Relaxed structures: Fm-3m AgCl(100) on P42/mnm GeO2(100)

5 cells of AgCl(100) on 6 of GeO2(100), with [031] along [001]; the film is strained by +1.1% and −0.9% in the plane and +0.1% along its normal. The learned potential PET-MAD placed the film on the substrate, for up to three pairs of terminations. DFT then relaxed up to 6 Å on each side of the interface, with the rest of the substrate held and the rest of the film rigid, and the same atoms of each slab alone.

The interface (40 Ag, 40 Cl, 48 Ge and 96 O atoms), relaxed in r2SCAN+rVV10:
224
Lattice="8.6258 0 0 0 8.7991 0 0 0 53.76" pbc="T T F"
O 2.874 1.603 7.177
O 5.75 1.603 7.177
O 8.625 1.603 7.177
O 2.874 6.002 7.177
O 5.75 6.002 7.177
O 8.625 6.002 7.177
Ge 1.437 2.125 8.149
Ge 4.312 2.125 8.149
Ge 7.187 2.125 8.149
Ge 1.437 6.524 8.149
Ge 4.312 6.524 8.149
Ge 7.187 6.524 8.149
O 0 3.203 8.92
O 2.876 3.203 8.92
O 5.751 3.203 8.92
O 0 7.603 8.92
O 2.876 7.603 8.92
O 5.751 7.603 8.92
O 1.438 0.923 9.534
O 4.313 0.923 9.534
O 7.188 0.923 9.534
O 1.438 5.323 9.534
O 4.313 5.323 9.534
O 7.188 5.323 9.534
Ge 0 0.002 10.348
Ge 2.875 0.002 10.348
Ge 5.751 0.002 10.348
Ge 0 4.402 10.348
Ge 2.875 4.402 10.348
Ge 5.751 4.402 10.348
O 1.438 3.545 11.192
O 4.313 3.545 11.192
O 7.189 3.545 11.192
O 1.438 7.944 11.192
O 4.313 7.944 11.192
O 7.189 7.944 11.192
O 0 1.345 11.7
O 2.875 1.345 11.7
O 5.751 1.345 11.7
O 0 5.744 11.7
O 2.875 5.744 11.7
O 5.751 5.744 11.7
Ge 1.438 2.2 12.551
Ge 4.313 2.2 12.551
Ge 7.188 2.2 12.551
Ge 1.438 6.599 12.551
Ge 4.313 6.599 12.551
Ge 7.188 6.599 12.551
O 0 3.055 13.406
O 2.875 3.055 13.406
O 5.751 3.055 13.406
O 0 7.455 13.406
O 2.875 7.455 13.406
O 5.751 7.455 13.406
O 1.438 0.856 13.895
O 4.313 0.856 13.895
O 7.188 0.856 13.895
O 1.438 5.255 13.895
O 4.313 5.255 13.895
O 7.188 5.255 13.895
Ge 0 0 14.75
Ge 2.875 0 14.75
Ge 5.751 0 14.75
Ge 0 4.4 14.75
Ge 2.875 4.4 14.75
Ge 5.751 4.4 14.75
O 1.438 3.544 15.606
O 4.313 3.544 15.606
O 7.188 3.544 15.606
O 1.438 7.943 15.606
O 4.313 7.943 15.606
O 7.188 7.943 15.606
O 0 1.344 16.095
O 2.875 1.344 16.095
O 5.751 1.344 16.095
O 0 5.744 16.095
O 2.875 5.744 16.095
O 5.751 5.744 16.095
Ge 1.438 2.2 16.95
Ge 4.313 2.2 16.95
Ge 7.188 2.2 16.95
Ge 1.438 6.599 16.95
Ge 4.313 6.599 16.95
Ge 7.188 6.599 16.95
O 0 3.055 17.806
O 2.875 3.055 17.806
O 5.751 3.055 17.806
O 0 7.455 17.806
O 2.875 7.455 17.806
O 5.751 7.455 17.806
O 1.438 0.856 18.294
O 4.313 0.856 18.294
O 7.188 0.856 18.294
O 1.438 5.255 18.294
O 4.313 5.255 18.294
O 7.188 5.255 18.294
Ge 0 0 19.15
Ge 2.875 0 19.15
Ge 5.751 0 19.15
Ge 0 4.4 19.15
Ge 2.875 4.4 19.15
Ge 5.751 4.4 19.15
O 1.436 3.543 19.997
O 4.311 3.538 19.997
O 7.189 3.538 19.995
O 1.438 7.933 19.989
O 4.313 7.939 19.993
O 7.189 7.941 19.997
O 0.002 1.34 20.51
O 2.873 1.338 20.51
O 5.751 1.336 20.506
O 2.88 5.745 20.494
O 5.752 5.737 20.513
O 8.618 5.735 20.506
Ge 1.437 6.595 21.34
Ge 4.314 6.606 21.346
Ge 1.436 2.205 21.353
Ge 4.312 2.191 21.352
Ge 7.19 2.199 21.351
Ge 7.188 6.599 21.356
O 5.749 3.121 22.143
O 0.003 7.519 22.145
O 0.002 3.125 22.171
O 2.872 3.12 22.162
O 2.873 7.522 22.15
O 5.753 7.522 22.159
O 1.44 1.002 22.777
O 4.315 0.993 22.784
O 7.188 1.003 22.783
O 1.435 5.389 22.754
O 4.312 5.408 22.77
O 7.189 5.396 22.806
Ge 2.877 4.344 23.526
Ge 5.743 4.303 23.536
Ge 0.006 8.723 23.526
Ge 2.877 8.706 23.549
Ge 8.616 4.324 23.564
Ge 5.76 8.712 23.56
O 7.169 3.695 24.482
O 4.303 3.754 24.465
O 1.448 3.85 24.548
O 7.212 8.144 24.48
O 1.428 8.159 24.489
O 4.319 8.153 24.503
Cl 0.895 1.822 26.882
Cl 7.785 5.685 26.852
Ag 6.951 3.014 27.046
Cl 5.946 0.49 27.082
Ag 1.745 4.514 27.129
Ag 5.269 6.516 27.146
Cl 2.706 7.088 27.142
Ag 0.049 8.137 27.074
Ag 3.409 1.109 27.169
Cl 4.36 3.813 27.392
Ag 6.078 0.338 29.813
Ag 0.912 1.988 29.768
Cl 7.03 2.92 29.812
Cl 1.665 4.636 29.842
Ag 7.779 5.561 29.763
Ag 2.623 7.242 29.833
Cl 0.025 8.177 29.818
Cl 3.433 1.097 29.897
Cl 5.281 6.498 29.887
Ag 4.362 3.801 29.969
Cl 6.076 0.268 32.589
Ag 3.488 1.148 32.589
Cl 0.9 2.027 32.589
Ag 6.938 2.907 32.589
Cl 4.351 3.787 32.589
Ag 1.763 4.667 32.589
Cl 7.801 5.547 32.589
Ag 5.213 6.427 32.589
Cl 2.626 7.307 32.589
Ag 0.038 8.187 32.589
Ag 6.076 0.268 35.341
Cl 3.488 1.148 35.341
Ag 0.9 2.027 35.341
Cl 6.938 2.907 35.341
Ag 4.351 3.787 35.341
Cl 1.763 4.667 35.341
Ag 7.801 5.547 35.341
Cl 5.213 6.427 35.341
Ag 2.626 7.307 35.341
Cl 0.038 8.187 35.341
Cl 6.076 0.268 38.094
Ag 3.488 1.148 38.094
Cl 0.9 2.027 38.094
Ag 6.938 2.907 38.094
Cl 4.351 3.787 38.094
Ag 1.763 4.667 38.094
Cl 7.801 5.547 38.094
Ag 5.213 6.427 38.094
Cl 2.626 7.307 38.094
Ag 0.038 8.187 38.094
Ag 6.076 0.268 40.847
Cl 3.488 1.148 40.847
Ag 0.9 2.027 40.847
Cl 6.938 2.907 40.847
Ag 4.351 3.787 40.847
Cl 1.763 4.667 40.847
Ag 7.801 5.547 40.847
Cl 5.213 6.427 40.847
Ag 2.626 7.307 40.847
Cl 0.038 8.187 40.847
Cl 6.093 0.274 43.562
Cl 0.917 2.034 43.562
Cl 4.368 3.794 43.562
Cl 7.818 5.554 43.562
Cl 2.642 7.314 43.562
Ag 3.502 1.151 43.694
Ag 6.953 2.911 43.694
Ag 1.777 4.67 43.694
Ag 5.228 6.43 43.694
Ag 0.052 8.19 43.694
Ag 6.087 0.294 46.257
Ag 0.912 2.054 46.257
Ag 4.362 3.814 46.257
Ag 7.812 5.574 46.257
Ag 2.637 7.334 46.257
Cl 3.5 1.175 46.47
Cl 6.95 2.934 46.47
Cl 1.775 4.694 46.47
Cl 5.225 6.454 46.47
Cl 0.05 8.214 46.47

The strained slab of Fm-3m AgCl(100) alone (40 Ag and 40 Cl atoms), relaxed in r2SCAN+rVV10:
80
Lattice="8.6258 0 0 0 8.7991 0 0 0 33.6" pbc="T T F"
Cl 6.352 0.775 7.08
Cl 1.179 2.536 7.081
Cl 4.627 4.292 7.086
Cl 8.072 6.056 7.086
Cl 2.897 7.807 7.096
Ag 3.81 1.744 7.365
Ag 7.262 3.512 7.376
Ag 2.08 5.259 7.364
Ag 5.531 7.028 7.369
Ag 0.358 8.789 7.371
Ag 6.079 0.269 9.818
Ag 0.907 2.034 9.823
Ag 4.355 3.793 9.824
Ag 7.806 5.55 9.827
Ag 2.632 7.314 9.839
Cl 3.501 1.172 9.975
Cl 6.95 2.921 9.976
Cl 1.772 4.689 9.975
Cl 5.228 6.445 9.976
Cl 0.049 8.209 9.976
Cl 6.08 0.276 12.68
Ag 3.493 1.156 12.68
Cl 0.905 2.035 12.68
Ag 6.943 2.915 12.68
Cl 4.355 3.795 12.68
Ag 1.768 4.675 12.68
Cl 7.806 5.555 12.68
Ag 5.218 6.435 12.68
Cl 2.63 7.315 12.68
Ag 0.042 8.195 12.68
Ag 6.08 0.276 15.432
Cl 3.493 1.156 15.432
Ag 0.905 2.035 15.432
Cl 6.943 2.915 15.432
Ag 4.355 3.795 15.432
Cl 1.768 4.675 15.432
Ag 7.806 5.555 15.432
Cl 5.218 6.435 15.432
Ag 2.63 7.315 15.432
Cl 0.042 8.195 15.432
Cl 6.08 0.276 18.185
Ag 3.493 1.156 18.185
Cl 0.905 2.035 18.185
Ag 6.943 2.915 18.185
Cl 4.355 3.795 18.185
Ag 1.768 4.675 18.185
Cl 7.806 5.555 18.185
Ag 5.218 6.435 18.185
Cl 2.63 7.315 18.185
Ag 0.042 8.195 18.185
Ag 6.08 0.276 20.937
Cl 3.493 1.156 20.937
Ag 0.905 2.035 20.937
Cl 6.943 2.915 20.937
Ag 4.355 3.795 20.937
Cl 1.768 4.675 20.937
Ag 7.806 5.555 20.937
Cl 5.218 6.435 20.937
Ag 2.63 7.315 20.937
Cl 0.042 8.195 20.937
Cl 6.097 0.282 23.653
Cl 0.922 2.042 23.653
Cl 4.372 3.802 23.653
Cl 7.823 5.562 23.653
Cl 2.647 7.322 23.653
Ag 3.507 1.159 23.784
Ag 6.957 2.919 23.784
Ag 1.782 4.678 23.784
Ag 5.232 6.438 23.784
Ag 0.057 8.198 23.784
Ag 6.092 0.302 26.347
Ag 0.917 2.062 26.347
Ag 4.367 3.822 26.347
Ag 7.817 5.582 26.347
Ag 2.642 7.342 26.347
Cl 3.505 1.183 26.561
Cl 6.955 2.942 26.561
Cl 1.78 4.702 26.561
Cl 5.23 6.462 26.561
Cl 0.054 8.222 26.561
